Relaxed structures: Fm-3m Au(100) on P42/mnm CoF2(110)

5 cells of Au(100) on 2 of CoF2(110), with [031] along [001]; the film is strained by +0.8% and −2.2% in the plane and +1.1% along its normal. The learned potential PET-MAD placed the film on the substrate, for up to three pairs of terminations. DFT then relaxed up to 6 Å on each side of the interface, with the rest of the substrate held and the rest of the film rigid, and the same atoms of each slab alone.

The strained slab of Fm-3m Au(100) alone (Au30), relaxed in r2SCAN+rVV10:
30
Lattice="6.3578 0 0 0 6.5501 0 0 0 24" pbc="T T F"
Au 0.353 0.068 6.878
Au 2.896 1.378 6.878
Au 5.439 2.688 6.878
Au 1.624 3.998 6.878
Au 4.167 5.309 6.878
Au 4.803 0.723 8.912
Au 0.988 2.034 8.912
Au 3.531 3.343 8.912
Au 6.075 4.653 8.912
Au 2.26 5.963 8.912
Au 0.353 0.069 10.979
Au 2.896 1.379 10.979
Au 5.439 2.689 10.979
Au 1.624 3.999 10.979
Au 4.168 5.309 10.979
Au 4.804 0.724 13.041
Au 0.989 2.034 13.041
Au 3.532 3.344 13.041
Au 6.075 4.654 13.041
Au 2.261 5.964 13.041
Au 0.349 0.06 15.135
Au 2.892 1.37 15.135
Au 5.435 2.68 15.135
Au 1.62 3.99 15.135
Au 4.163 5.3 15.135
Au 4.8 0.716 17.204
Au 0.985 2.026 17.204
Au 3.528 3.337 17.204
Au 6.071 4.646 17.204
Au 2.257 5.957 17.204
